Relaxed structures: amorphous SiO2/HfO2 with an oxide layer of 75% Sm and 25% Bi

Each slab has the added oxide between SiO2 below and HfO2 above. Learned potentials melted, quenched and relaxed it. DFT then relaxed only its middle, for up to 12 steps.

A slab (Bi2Hf24O108Si24Sm6), relaxed in r2SCAN:
164
Lattice="10.5 0 0 0 10.5 0 0 0 29" pbc="T T F"
O 7.487 4.775 5.024
O 4.785 4.361 5.133
O 6.222 2.207 5.296
O 2.153 3.563 5.492
O 9.976 4.324 5.457
O 9.567 6.902 5.489
Si 6.265 3.812 5.582
O 1.538 8.068 5.709
O 0.274 1.742 5.782
Si 8.825 5.439 5.786
O 8.296 1.01 5.949
O 9.984 9.557 5.878
O 6.051 10.086 5.856
Si 0.625 3.317 6.027
Si 3.409 4.463 6.016
O 2.889 5.972 6.037
O 4.306 8.141 6.112
Si 10.488 8.053 6.226
Si 6.728 1.001 6.279
Si 9.77 0.587 6.37
Si 2.859 7.511 6.477
Si 5.507 8.925 6.859
O 6.395 3.799 7.202
O 8.242 5.737 7.273
O 6.797 7.999 7.297
O 3.838 4.085 7.55
O 0.604 3.731 7.581
O 6.477 1.127 7.907
O 0.049 7.833 7.878
O 9.853 0.628 7.977
Si 7.15 6.618 8.09
O 2.609 7.785 8.061
Si 5.287 4.387 8.211
O 4.895 9.647 8.177
O 5.663 5.964 8.278
Si 1.271 8.153 8.89
Si 5.897 0.102 9.043
Si 0.577 3.352 9.136
Si 0.255 0.555 9.31
O 1.238 1.861 9.368
O 1.133 9.706 9.371
O 9.508 3.172 9.579
O 7.563 7.079 9.589
O 5.448 3.685 9.656
O 6.997 9.671 9.81
O 1.369 4.492 9.947
O 5.2 1.057 10.146
O 1.281 7.174 10.132
O 9.71 0.753 10.582
Si 7.388 8.311 10.627
Si 5.751 2.486 10.702
Si 8.999 2.265 10.827
Si 0.857 5.79 10.825
O 7.374 2.318 10.938
O 9.802 5.619 11.132
O 8.808 8.415 11.375
O 6.279 8.072 11.808
O 4.945 2.843 12.058
O 9.737 2.699 12.19
O 1.55 5.769 12.31
O 0.775 8.858 12.266
O 3.764 8.579 12.472
Si 9.724 8.59 12.676
Si 5.267 8.467 13.009
Sm 10.074 4.749 13.123
Sm 0.545 0.937 13.186
O 2.586 1.881 13.204
Si 3.981 2.638 13.366
Bi 2.119 7.765 13.501
O 9.271 9.908 13.47
O 9.775 7.279 13.727
O 5.755 9.834 13.803
O 3.753 4.016 14.195
O 5.336 7.381 14.268
O 4.987 1.85 14.429
O 1.61 9.642 14.661
O 9.641 1.869 14.803
O 8.553 5.352 14.837
Si 5.347 0.413 14.989
Bi 5.57 5.339 14.981
O 0.76 4.287 15.069
Si 9.096 6.859 15.228
O 8.156 8.137 15.545
Sm 8.887 10.406 15.602
O 4.145 10.194 15.84
O 6.676 0.411 15.954
Sm 2.496 3.919 16.132
Sm 9.501 3.547 16.232
O 3.847 5.798 16.238
Sm 6.039 8.467 16.328
O 10.242 6.64 16.366
Hf 2.199 9.89 16.53
O 0.327 0.199 16.635
O 6.61 6.139 16.644
O 2.355 8.188 17.517
O 0.978 2.821 17.716
O 8.707 2.155 17.985
O 5.545 2.39 18.044
O 8.745 4.83 18.192
Hf 3.48 6.522 18.156
O 5.252 7.557 18.188
O 5.653 9.963 18.158
O 8.69 10.154 18.193
O 1.787 5.311 18.256
Hf 10.262 6.295 18.375
O 8.534 7.381 18.364
O 1.89 0.14 18.487
Hf 10.457 0.926 18.508
Hf 6.926 0.985 18.483
Hf 6.853 6.194 18.679
O 4.905 5.18 18.858
Hf 1.452 3.642 19.589
O 0.205 7.815 19.563
Hf 5.284 3.421 19.71
Hf 8.69 3.492 19.787
Hf 8.685 8.848 19.774
Hf 5.221 8.908 19.803
Hf 1.907 9.07 19.779
O 3.326 3.2 19.877
O 3.354 7.579 19.907
O 10.428 2.379 20.035
O 7.076 2.296 20.078
O 6.888 7.665 20.126
O 7.054 4.838 20.209
O 10.434 5.008 20.157
O 7.022 10.213 20.244
O 10.446 10.202 20.212
O 3.605 10.131 20.328
O 1.746 3.814 21.897
O 5.249 3.811 21.896
O 8.744 3.813 21.895
O 1.751 9.064 21.901
O 5.244 9.062 21.895
O 8.745 9.062 21.898
O 1.746 1.091 22.093
O 5.244 1.09 22.094
O 8.746 1.088 22.092
O 1.747 6.342 22.092
O 5.247 6.339 22.09
O 8.747 6.341 22.092
Hf 3.496 5.227 22.378
Hf 6.995 5.227 22.378
Hf 10.496 5.229 22.379
Hf 3.495 10.476 22.383
Hf 6.994 10.477 22.38
Hf 10.496 10.478 22.382
Hf 1.746 2.564 23.482
Hf 5.246 2.564 23.483
Hf 8.745 2.565 23.48
Hf 1.748 7.813 23.484
Hf 5.247 7.814 23.48
Hf 8.747 7.814 23.483
O 3.494 1.418 23.909
O 6.996 1.419 23.904
O 10.495 1.419 23.907
O 3.497 3.859 23.854
O 6.996 3.861 23.856
O 10.493 3.861 23.853
O 3.498 6.666 23.905
O 6.997 6.668 23.904
O 10.497 6.668 23.906
O 3.499 9.109 23.86
O 6.993 9.11 23.854
O 10.495 9.11 23.858

A slab (Bi2Hf24O108Si24Sm6), relaxed in r2SCAN:
164
Lattice="10.5 0 0 0 10.5 0 0 0 29" pbc="T T F"
O 8.751 1.072 5.034
O 0.899 1.515 5.151
O 9.747 3.645 5.241
O 7.981 8.925 5.311
O 6.188 0.344 5.511
O 9.071 6.394 5.518
O 3.649 1.097 5.566
Si 9.928 2.061 5.621
Si 7.746 10.481 5.751
O 7.373 4.471 5.89
Si 8.949 4.845 6.023
Si 2.13 1.106 6.149
Si 8.864 7.868 6.193
O 10.311 8.581 6.272
Si 5.07 1.144 6.364
O 5.533 2.681 6.53
O 1.906 10.106 6.726
Si 6.373 3.944 7.041
O 9.815 1.931 7.25
O 2.064 2.247 7.283
O 8.029 0.079 7.357
O 5.334 5.141 7.382
Si 0.784 9.171 7.409
O 9.45 4.824 7.58
O 8.181 7.773 7.678
O 4.922 0.519 7.864
O 1.421 7.861 8.095
Si 9.256 0.728 8.189
O 7.304 3.575 8.334
O 10.433 10.126 8.421
O 3.167 4.187 8.531
Si 2.384 2.801 8.746
Si 4.35 5.271 8.65
O 3.718 6.763 8.73
Si 8.466 4.608 8.892
O 1.174 5.619 9.114
Si 2.11 6.936 9.161
Si 7.874 7.536 9.215
Si 4.482 0.642 9.393
O 7.689 5.949 9.383
O 3.143 1.571 9.507
O 8.743 1.21 9.634
O 6.502 8.284 9.635
O 1.208 3.106 9.79
O 4.165 9.571 9.877
O 9.526 4.328 10.071
O 5.112 4.987 10.128
O 9.089 8.144 10.086
Si 0.611 4.547 10.191
O 5.554 1.301 10.316
Si 5.264 8.607 10.594
O 1.918 7.508 10.658
Si 8.406 1.819 11.11
O 7.519 3.115 11.151
O 4.676 7.267 11.281
O 1.104 5.13 11.632
Si 5.102 5.751 11.627
Si 9.454 8.472 11.626
O 10.348 9.814 11.781
O 9.853 1.881 11.911
Sm 5.441 2.821 11.881
O 5.651 9.428 11.944
Si 1.284 6.736 11.965
O 7.521 0.748 12.065
O 10.26 7.233 12.241
O 8.075 8.632 12.449
O 4.083 4.884 12.505
O 6.498 5.675 12.532
Bi 3.053 10.067 12.603
Si 7.036 9.838 12.683
Si 10.329 0.613 12.805
O 4.098 1.33 13.072
O 2.203 7.158 13.176
O 1.337 0.665 13.467
O 6.691 3.404 13.922
O 9.306 0.39 14.023
Si 6.867 5.034 14.052
O 6.628 9.995 14.226
Sm 3.217 5.819 14.574
O 3.39 9.534 14.618
O 8.298 5.464 14.706
Sm 7.145 1.527 15.107
O 5.674 5.483 15.114
Sm 3.17 1.536 15.213
O 3.642 3.7 15.333
O 1.211 5.76 15.674
Bi 5.138 8.979 15.667
Sm 10.352 10.17 15.877
Hf 9.818 6.06 16.002
O 5.076 0.522 16.25
O 10 7.935 16.247
O 1.421 1.13 16.424
O 8.771 1.218 16.465
O 3.91 7.116 16.626
Hf 5.037 4.202 16.652
O 6.12 2.642 16.928
O 3.419 2.517 17.914
O 6.399 5.277 17.93
O 10.182 5.452 17.907
O 3.661 5.048 18.035
Sm 1.815 6.553 17.963
O 3.306 0.008 18.183
O 10.343 0.056 18.229
Hf 5.033 1.249 18.293
O 10.464 2.694 18.29
O 6.013 8.451 18.306
O 6.953 0.505 18.37
Hf 1.622 1.465 18.428
Hf 8.812 1.454 18.416
Hf 5.024 6.771 18.372
O 1.303 8.392 19.105
O 3.577 7.528 19.418
O 8.314 3.072 19.452
O 8.557 8.303 19.542
O 5.278 2.935 19.621
Hf 10.291 4.294 19.592
Hf 3.431 3.931 19.727
Hf 6.879 4.398 19.73
Hf 6.986 9.507 19.702
Hf 10.206 9.286 19.793
Hf 3.104 9.377 19.773
O 1.777 2.892 19.915
O 1.555 5.417 20.018
O 5.024 0.003 20.128
O 1.548 0.211 20.217
O 8.669 0.305 20.225
O 8.599 5.425 20.247
O 5.133 5.555 20.214
O 3.335 4.293 21.847
O 6.836 4.294 21.845
O 10.343 4.301 21.85
O 3.337 9.545 21.842
O 6.84 9.543 21.843
O 10.335 9.55 21.845
O 3.338 1.571 22.039
O 6.84 1.57 22.038
O 10.338 1.578 22.036
O 3.338 6.82 22.041
O 6.84 6.82 22.039
O 10.34 6.826 22.038
Hf 1.586 0.459 22.325
Hf 5.087 0.457 22.326
Hf 8.59 0.458 22.328
Hf 1.588 5.707 22.333
Hf 5.088 5.707 22.33
Hf 8.59 5.709 22.329
Hf 3.337 3.042 23.43
Hf 6.839 3.042 23.428
Hf 10.339 3.044 23.43
Hf 3.339 8.293 23.427
Hf 6.84 8.293 23.428
Hf 10.339 8.296 23.429
O 1.588 4.337 23.809
O 5.087 4.335 23.803
O 8.585 4.336 23.8
O 1.587 9.588 23.797
O 5.088 9.586 23.799
O 8.586 9.586 23.803
O 1.586 1.894 23.854
O 5.089 1.894 23.853
O 8.59 1.895 23.856
O 1.588 7.147 23.857
O 5.089 7.145 23.853
O 8.59 7.145 23.856

A slab (Bi2Hf24O108Si24Sm6), relaxed in r2SCAN:
164
Lattice="10.5 0 0 0 10.5 0 0 0 30" pbc="T T F"
O 8.5 3.417 5.116
O 6.526 1.433 5.634
Si 7.221 2.867 6.035
O 3.839 0.305 6.204
O 5.876 3.805 6.248
Si 9.366 3.855 6.505
Si 5.399 0.698 6.6
O 0.466 3.497 6.725
O 9.153 5.465 6.658
O 6.089 9.77 6.868
O 1.533 9.385 7.055
O 3.312 3.668 7.348
Si 2.679 0.043 7.352
O 8.234 2.994 7.388
O 7.688 7.738 7.446
O 1.906 1.447 7.583
Si 4.943 3.433 7.559
Si 1.785 3.06 7.65
O 5.182 1.82 7.791
Si 8.811 6.591 7.778
O 10.291 7.312 7.971
Si 6.584 8.789 8.036
Si 1.046 8.331 8.234
O 5.672 4.279 8.739
O 2.461 7.602 8.677
O 5.242 8.067 8.658
O 3.459 9.999 8.698
O 8.081 5.749 8.976
O 1.367 3.552 9.147
O 7.314 9.8 9.084
Si 3.756 8.474 9.229
O 0.505 9.265 9.448
Si 6.944 4.785 9.649
O 7.767 3.549 10.304
Si 1.047 3.91 10.688
Si 7.181 9.859 10.697
O 0.747 5.508 10.797
O 3.998 8.233 10.812
Si 10.168 9.243 10.829
O 6.399 5.631 10.909
O 9.792 7.708 11.137
O 8.778 10.131 11.065
O 6.031 0.417 11.209
O 10.219 3.069 11.188
O 6.676 8.405 11.209
Si 8.738 3.701 11.596
O 2.206 3.522 11.744
Si 10.235 6.3 11.817
O 0.634 10.057 11.843
Si 5.219 8.144 11.908
O 3.261 0.298 12.031
O 9.003 5.267 11.989
O 4.66 4.296 12.127
Si 4.867 0.306 12.403
Si 5.852 5.353 12.416
O 8.193 2.846 12.825
Si 3.215 4.219 12.822
O 5.233 6.828 12.824
Si 2 10.066 12.817
O 2.291 8.48 13.035
O 5.058 9.318 12.994
Sm 9.671 1.06 13.214
O 2.737 5.715 13.167
O 0.393 6.671 13.232
O 5.172 1.417 13.489
O 6.741 5.005 13.677
Si 1.917 7.024 13.735
O 1.421 0.509 13.986
O 8.137 10.263 13.983
O 3.409 3.23 14.108
Si 4.644 2.285 14.747
O 9.819 2.569 14.815
Hf 7.938 3.596 14.957
O 2.178 7.215 15.268
O 5.964 2.979 15.37
Si 7.657 9.601 15.356
Sm 6.143 6.856 15.574
O 6.061 9.373 15.58
Sm 1.442 2.291 15.74
O 8.231 8.101 15.722
O 8.124 5.361 15.786
O 3.872 1.529 15.962
O 1.9 4.272 16.283
O 4.662 5.418 16.659
O 8.31 10.323 16.675
O 8.325 3.187 16.945
Bi 2.541 6.039 17.052
O 4.59 7.854 17.409
Sm 4.734 10.095 17.365
O 0.627 1.457 17.649
O 7.042 6.787 17.658
Sm 4.887 3.243 17.773
Hf 8.355 5.087 17.8
Hf 8.391 8.422 17.833
Bi 8.994 1.358 18.107
O 5.913 1.262 18.2
O 9.551 6.788 18.347
O 6.597 4.522 18.722
Hf 5.224 6.533 18.767
O 9.742 9.601 18.767
O 3.037 2.596 18.881
O 6.861 9.179 19.049
O 3.699 5.158 19.061
O 2.96 10.175 19.068
O 9.836 4.416 19.185
Hf 1.672 1.285 19.449
O 10.143 1.355 20.129
O 4.562 7.867 20.213
Hf 10.183 6.429 20.334
O 6.698 6.525 20.26
Sm 6.403 1.123 20.363
O 5.114 2.975 20.416
O 1.042 8.01 20.483
Hf 3.271 3.925 20.63
O 7.958 2.798 20.675
Hf 3.056 9.052 20.742
Hf 10.051 9.64 20.738
Hf 6.658 4.458 20.807
O 8.821 7.907 20.806
O 1.544 2.759 20.877
Hf 9.991 3.34 20.889
Hf 6.773 8.397 20.899
O 1.098 5.229 21.214
O 1.466 10.454 21.235
O 8.639 5.186 21.33
O 4.839 10.228 21.296
O 8.152 10.297 21.302
O 4.792 5.191 21.398
O 3.092 3.899 22.93
O 6.589 3.902 22.932
O 10.095 3.906 22.928
O 3.094 9.15 22.921
O 6.593 9.154 22.925
O 10.093 9.156 22.929
O 3.095 1.177 23.123
O 6.595 1.182 23.118
O 10.095 1.182 23.115
O 3.093 6.425 23.117
O 6.595 6.429 23.119
O 10.092 6.433 23.126
Hf 1.344 0.064 23.407
Hf 4.845 0.064 23.407
Hf 8.345 0.065 23.407
Hf 1.34 5.314 23.412
Hf 4.843 5.31 23.411
Hf 8.344 5.316 23.413
Hf 3.094 2.648 24.514
Hf 6.595 2.647 24.513
Hf 10.095 2.649 24.509
Hf 3.095 7.898 24.504
Hf 6.594 7.901 24.508
Hf 10.094 7.903 24.514
O 1.343 1.499 24.936
O 4.847 1.501 24.935
O 8.345 1.499 24.936
O 1.34 3.941 24.886
O 4.839 3.943 24.89
O 8.346 3.941 24.883
O 1.346 6.752 24.937
O 4.844 6.751 24.931
O 8.342 6.753 24.942
O 1.346 9.193 24.88
O 4.843 9.193 24.879
O 8.343 9.195 24.881

A slab (Bi2Hf24O108Si24Sm6), relaxed in r2SCAN:
164
Lattice="10.5 0 0 0 10.5 0 0 0 29" pbc="T T F"
O 1.021 2.878 5.093
O 8.848 3.365 5.073
O 9.662 0.844 5.224
O 8.934 8.699 5.221
O 3.728 3.622 5.259
O 1.872 5.429 5.28
O 8.555 5.945 5.303
O 5.6 1.878 5.561
Si 10.038 2.383 5.613
O 6.349 4.383 5.555
Si 2.183 3.877 5.689
Si 7.954 4.515 5.819
O 3.03 7.819 5.907
Si 5.149 3.364 6.007
Si 9.135 7.288 6.022
Si 8.817 10.15 5.955
O 4.617 9.996 6.076
O 7.244 10.468 6.072
Si 1.817 6.752 6.235
O 0.26 7.228 6.2
Si 5.798 0.552 6.452
Si 4.233 8.568 6.742
O 5.679 7.827 6.937
O 10.024 2.492 7.241
O 2.139 3.711 7.31
O 8.171 4.303 7.435
O 8.223 7.359 7.381
O 9.385 9.998 7.457
O 4.959 3.397 7.635
O 2.187 6.271 7.747
O 5.723 0.973 8.034
Si 6.803 7.678 8.106
Si 9.48 3.697 8.183
O 0.044 4.913 8.286
Si 1.66 4.864 8.342
O 3.749 8.803 8.256
O 1.15 9.013 8.254
Si 10.202 9.527 8.738
Si 5.362 2.385 8.845
O 2.621 0.409 9.03
O 6.076 6.528 9.031
Si 2.489 9.325 8.999
O 7.128 8.851 9.232
O 9.106 3.152 9.607
O 9.595 8.304 9.66
O 10.378 0.291 9.756
O 4.092 2.282 9.836
O 6.407 2.974 9.945
O 2.051 4.53 9.893
Si 3.168 1.116 10.367
O 2.471 8.558 10.415
Si 8.158 8.51 10.524
Si 6.014 6.657 10.643
O 1.823 1.746 11.014
O 7.516 7.085 11.078
Si 0.369 0.942 11.167
Si 9.301 3.469 11.172
O 3.991 10.453 11.214
O 10.35 4.706 11.342
O 5.684 5.193 11.277
O 4.915 7.765 11.252
Si 1.48 4.799 11.426
Si 6.33 3.623 11.48
Si 3.671 8.853 11.524
O 9.856 2.063 11.724
O 7.907 3.864 11.845
O 8.6 9.277 11.809
O 2.049 6.225 11.896
Sm 0.546 8.133 12.046
O 0.825 10.323 12.209
O 5.561 2.944 12.7
O 1.87 3.861 12.766
O 2.875 8.665 12.875
Bi 4.028 5.534 13.286
Bi 2.004 0.98 13.96
O 0.483 7.721 14.106
O 0.034 1.218 14.225
Si 1.478 4.3 14.351
O 4.708 7.067 14.367
O 10.408 4.503 14.526
O 4.855 10.104 14.614
O 2.341 5.638 14.7
Sm 6.433 8.581 14.75
Sm 5.979 1.491 14.88
Sm 2.632 8.104 15.039
O 1.979 3.109 15.349
O 7.46 10.443 15.527
Sm 9.74 2.509 15.641
O 7.553 3.031 15.61
Sm 9.886 6.51 15.574
O 7.698 6.847 15.589
O 2.017 10.159 15.6
O 0.828 7.758 16.875
O 6.094 8.494 17.159
O 6.064 1.528 17.255
O 0.832 1.593 17.325
O 0.839 4.96 17.343
O 3.38 1.544 17.429
O 6.142 4.989 17.394
O 8.715 4.978 17.367
O 3.247 8.418 17.444
O 8.673 8.495 17.446
O 8.684 1.51 17.499
O 3.36 4.972 17.52
Hf 7.283 3.29 17.629
Hf 7.291 6.72 17.591
Hf 7.4 10.249 17.575
Hf 2.189 10.392 17.575
Hf 2.124 3.245 17.729
Hf 2.068 6.576 17.936
O 0.644 10.069 18.845
Hf 4.777 1.479 18.934
Hf 9.948 8.414 18.945
Hf 4.749 8.514 18.883
Hf 10.023 1.431 18.963
Hf 9.959 4.915 18.975
Hf 4.794 4.983 18.963
O 5.914 10.221 19.048
O 5.847 6.804 19.099
O 0.656 3.218 19.18
O 5.87 3.21 19.173
O 0.631 6.699 19.309
O 8.582 6.695 19.337
O 3.353 3.207 19.394
O 8.61 3.257 19.361
O 8.658 10.216 19.381
O 3.38 10.254 19.353
O 3.388 6.746 19.461
O 4.512 1.479 21.071
O 9.759 1.476 21.052
O 4.51 4.978 21.07
O 9.759 4.971 21.055
O 4.512 8.473 21.07
O 9.76 8.477 21.053
O 7.23 4.974 21.249
O 7.231 8.472 21.246
O 1.984 1.475 21.258
O 7.23 1.472 21.255
O 1.985 4.972 21.261
O 1.986 8.477 21.26
Hf 8.348 3.224 21.534
Hf 8.35 6.723 21.533
Hf 8.348 10.223 21.532
Hf 3.102 3.223 21.557
Hf 3.102 6.725 21.554
Hf 3.1 10.226 21.553
Hf 0.507 1.473 22.642
Hf 0.511 4.97 22.643
Hf 5.767 4.973 22.65
Hf 0.511 8.474 22.641
Hf 5.768 8.47 22.648
Hf 5.766 1.471 22.653
O 4.472 3.227 23.03
O 9.717 3.223 23.008
O 4.471 6.725 23.03
O 9.718 6.724 23.008
O 4.471 10.226 23.025
O 9.715 10.229 23.007
O 1.659 3.221 23.078
O 6.915 3.224 23.066
O 1.657 6.723 23.07
O 6.916 6.723 23.064
O 1.656 10.224 23.074
O 6.915 10.217 23.067

A slab (Bi2Hf24O108Si24Sm6), relaxed in r2SCAN:
164
Lattice="10.5 0 0 0 10.5 0 0 0 30" pbc="T T F"
O 0.013 8.662 5.443
O 0.058 4.29 5.451
O 8.322 10.027 5.522
O 9.067 2.102 5.56
O 1.52 6.485 5.694
O 8.272 7.332 5.717
O 6.614 1.457 5.841
O 2.605 4.09 5.816
O 2.578 8.879 5.783
O 8.034 4.657 5.913
Si 9.26 3.594 6.12
Si 9.034 8.709 6.093
Si 8.101 0.973 6.196
Si 1.323 4.971 6.191
Si 1.286 8.006 6.172
O 4.821 10.1 6.206
O 4.25 2.17 6.3
O 4.728 7.453 6.337
O 4.949 4.838 6.639
Si 3.943 8.838 6.633
Si 5.319 1.043 6.696
Si 3.852 3.66 6.729
Si 8.076 6.075 6.72
Si 5.199 6.271 7.343
O 6.773 6.34 7.604
O 9.481 3.463 7.737
O 9.126 8.83 7.717
O 8.233 0.871 7.819
O 1.112 4.947 7.819
O 9.29 6.03 7.802
O 1.049 8.034 7.784
O 3.565 8.89 8.212
O 5.707 0.946 8.287
O 3.523 3.583 8.289
Si 10.117 4.784 8.441
Si 10.39 8.672 8.72
O 4.507 6.543 8.791
Si 7.152 0.854 9.038
O 1.491 1.993 9.066
O 0.281 10.137 9.267
Si 3.866 7.868 9.424
Si 2.745 2.972 9.569
O 7.281 2.172 9.981
O 9.948 4.793 10.016
O 9.998 7.728 9.97
O 7.367 10.066 9.998
Si 0.658 0.988 10.099
O 2.482 7.7 10.254
O 2.126 4.265 10.376
O 9.798 1.839 10.461
O 4.993 8.248 10.528
O 3.788 2.291 10.633
Si 8.399 2.193 11.155
O 1.358 0.632 11.474
Si 9.598 4.796 11.577
Si 9.774 7.77 11.556
Si 7.542 10.001 11.609
Si 2.256 7.59 11.845
O 8.473 3.661 11.877
Si 1.985 4.549 11.957
O 9.165 6.315 12.016
O 8.71 8.915 11.975
Si 5.103 8.319 12.133
O 7.999 0.962 12.178
Si 4.092 2.51 12.257
O 2.479 6.061 12.312
O 0.743 8.044 12.252
O 6.149 9.57 12.318
O 0.425 4.439 12.422
O 5.403 3.387 12.568
O 3.449 8.481 12.589
O 2.797 3.444 12.757
O 5.553 7.163 13.147
O 3.962 1.181 13.161
Sm 1.673 0.717 13.698
Sm 5.864 4.873 14.083
Bi 7.595 9.066 14.88
Sm 3.936 8.087 15.014
O 3.89 5.769 15.125
O 2.692 9.832 15.062
O 2.433 2.305 15.15
O 7.804 4.326 15.26
O 5.485 9.543 15.32
O 9.728 8.678 15.536
O 0.141 0.962 15.57
Sm 4.359 1.035 15.584
O 5.189 3.324 15.802
Bi 9.36 5.543 15.88
O 7.364 7.317 15.99
O 7.916 10.486 16.506
Hf 1.21 2.345 16.636
O 0.263 4.122 16.677
Hf 4 4.719 16.744
Hf 9.917 10.073 16.827
O 5.777 5.535 17.218
Sm 6.915 3.481 17.374
O 2.904 0.916 17.492
O 2.666 3.402 17.734
O 5.488 1.398 17.82
O 8.384 5.352 17.845
Hf 6.896 7.024 17.924
O 0.573 8.861 18.079
O 6.183 8.881 18.171
O 0.496 1.149 18.252
O 3.387 5.849 18.285
Hf 7.03 0.221 18.387
O 8.134 1.978 18.577
O 3.569 8.809 18.836
Hf 2.09 10.045 18.811
Hf 3.81 2.148 18.93
O 5.114 3.725 18.935
O 8.962 10.08 18.949
Sm 1.502 5.002 19.153
O 8.262 7.341 19.417
O 10.114 3.674 19.58
Hf 9.731 1.699 19.722
O 5.668 6.864 19.735
O 0.138 6.633 19.825
Hf 8.942 5.365 19.891
Hf 9.928 8.531 19.882
Hf 4.448 5.336 20.007
Hf 5.103 8.784 20.054
O 3.075 0.784 20.197
O 6.36 10.398 20.304
O 2.934 3.606 20.381
O 7.469 4.064 20.424
O 0.917 9.825 20.502
O 2.848 6.247 20.776
O 8.736 1.112 21.422
O 0.725 1.708 21.559
O 3.822 9.148 21.651
O 0.605 4.855 21.783
O 8.814 5.912 21.829
O 5.397 5.126 21.946
O 8.986 8.743 21.885
O 6.302 8.5 22.027
Hf 1.905 3.295 22.191
Hf 6.889 3.608 22.212
Hf 2.191 10.45 22.227
Hf 7.331 10.346 22.294
O 6.194 1.686 22.367
Hf 1.797 6.557 22.448
O 1.339 8.525 22.563
O 3.218 1.846 22.718
Hf 7.469 7.029 22.974
Hf 9.889 1.531 23.137
O 2.833 4.752 23.197
O 8.522 3.026 23.259
Hf 9.677 4.839 23.354
Hf 4.677 8.666 23.43
Hf 10.062 8.809 23.596
O 0.709 0.081 23.747
O 7.399 5.102 23.661
O 3.38 7.079 23.656
Hf 4.804 1.436 23.8
O 0.485 3.219 23.78
Hf 4.687 5.339 23.761
O 0.26 6.499 23.84
O 8.711 10.487 23.802
O 5.995 10.247 23.92
O 3.482 10.228 23.96
O 5.765 7.052 24.193
O 5.134 3.386 24.275
O 8.528 7.787 24.367

A slab (Bi2Hf24O108Si24Sm6), relaxed in r2SCAN:
164
Lattice="10.5 0 0 0 10.5 0 0 0 29" pbc="T T F"
O 4.976 3.59 5.078
O 7.311 4.863 5.129
O 5.118 6.359 5.138
O 6.064 8.851 5.19
O 5.819 0.955 5.279
O 8.28 0.032 5.41
O 8.697 2.614 5.384
O 0.345 1.408 5.456
O 3.318 1.573 5.556
Si 5.746 4.946 5.594
Si 4.845 2.131 5.83
O 3.46 8.271 5.793
Si 6.719 10.214 5.815
Si 8.514 4.124 5.941
O 9.864 5.05 5.887
Si 5.002 7.804 5.868
Si 9.296 1.217 5.96
Si 1.825 1.175 6.134
O 1.703 10.051 6.139
O 1.164 7.209 6.345
Si 2.095 8.552 6.62
Si 0.31 5.913 6.919
O 5.679 4.941 7.227
O 5.481 2.404 7.34
O 1.847 2.175 7.422
O 7.958 3.794 7.438
O 5.318 7.782 7.468
O 6.62 9.999 7.452
O 9.252 0.925 7.589
O 1.253 4.799 7.651
Si 6.4 3.652 7.911
O 9.771 6.56 7.944
O 2.117 8.838 8.218
Si 1.799 3.466 8.4
Si 5.643 9.071 8.401
O 8.858 8.914 8.618
O 4.357 10.012 8.719
Si 9.262 10.492 8.903
Si 9.153 7.395 9.197
O 3.145 3.654 9.279
O 0.557 3.053 9.398
Si 3.13 9.134 9.444
O 0.253 0.309 9.531
O 6.486 3.538 9.46
O 7.819 6.562 9.773
O 6.321 8.825 9.847
O 8.23 0.606 9.999
O 3.981 7.806 10.079
Si 0.66 1.704 10.302
O 10.107 7.507 10.511
O 2.219 1.707 10.762
Si 3.219 3.012 10.821
O 2.499 9.674 10.819
Si 6.245 3.336 11.012
Si 5.271 8.332 10.97
O 4.782 2.685 11.182
Si 7.28 6.209 11.279
Si 8.503 1.312 11.437
O 10.053 1.843 11.498
O 6.493 4.842 11.569
O 7.416 2.47 11.659
O 6.091 7.237 11.828
O 2.668 4.006 11.906
Si 9.898 7.283 12.136
O 4.753 9.329 12.111
O 8.446 6.515 12.326
Si 3.111 9.612 12.378
O 8.249 0.305 12.641
Sm 2.602 5.984 12.76
O 0.433 6.298 12.782
O 9.84 8.731 12.873
O 2.479 8.366 13.149
O 3.094 0.514 13.152
Si 8.806 9.705 13.683
O 4.321 6.567 14.057
Hf 5.931 7.665 14.241
O 7.564 8.865 14.201
Bi 1.724 1.351 14.506
O 9.565 0.007 14.898
O 1.979 5.395 14.884
O 4.827 8.959 15.19
O 8.774 3.748 15.465
Bi 10.223 5.524 15.457
Sm 2.885 7.77 15.505
O 2.054 10.056 15.62
O 3.13 2.28 15.673
O 6.882 6.684 15.664
O 6.846 1.444 15.84
Hf 8.709 1.884 16.094
O 4.802 4.443 16.112
Sm 4.899 0.499 16.224
Hf 2.93 4.31 16.401
O 0.702 7.716 16.391
Hf 0.263 9.731 16.58
O 0.093 1.337 16.857
Sm 6.732 4.522 16.97
O 0.685 4.633 17.064
Hf 7.398 7.849 17.283
O 8.954 9.273 17.407
O 6.259 9.472 17.396
O 3.105 6.202 17.486
O 8.835 6.316 17.687
O 8.437 2.592 17.977
O 2.61 3.499 18.24
O 6.012 6.451 18.177
O 5.626 2.664 18.262
O 3.996 10.078 18.328
Sm 0.871 6.617 18.49
O 0.828 9.645 18.513
Sm 0.431 2.694 18.748
Hf 4.223 6.435 19.206
Hf 5.913 9.725 19.321
O 7.581 0.399 19.448
O 7.58 8.198 19.376
Hf 9.282 9.692 19.446
Hf 7.163 2.399 19.536
Hf 3.885 2.667 19.477
O 2.549 7.73 19.51
O 7.336 4.435 19.572
Hf 2.536 9.805 19.605
O 2.337 1.335 19.676
Hf 8.398 6.063 19.656
O 10.148 4.861 19.845
O 10.099 0.967 20.032
O 4.529 4.569 19.986
O 10.052 7.851 20.015
O 5.219 1.092 20.095
O 5.016 8.097 20.067
O 3.6 2.774 21.632
O 8.851 2.77 21.631
O 3.602 6.267 21.627
O 8.85 6.272 21.627
O 3.6 9.783 21.624
O 8.848 9.782 21.623
O 0.875 2.772 21.83
O 6.126 2.768 21.82
O 0.873 6.269 21.824
O 6.124 6.265 21.827
O 0.873 9.773 21.82
O 6.122 9.768 21.824
Hf 5.007 1.019 22.113
Hf 10.257 1.022 22.115
Hf 5.007 4.515 22.118
Hf 10.259 4.518 22.118
Hf 5.013 8.017 22.114
Hf 10.26 8.022 22.111
Hf 2.344 2.77 23.218
Hf 7.59 2.766 23.213
Hf 2.345 6.269 23.209
Hf 7.595 6.266 23.212
Hf 2.344 9.773 23.208
Hf 7.595 9.77 23.209
O 1.191 1.019 23.642
O 3.633 1.022 23.586
O 6.44 1.019 23.638
O 8.882 1.018 23.588
O 1.194 4.523 23.644
O 3.635 4.521 23.59
O 6.443 4.514 23.642
O 8.883 4.521 23.586
O 1.198 8.021 23.632
O 3.637 8.023 23.579
O 6.448 8.017 23.639
O 8.887 8.023 23.58
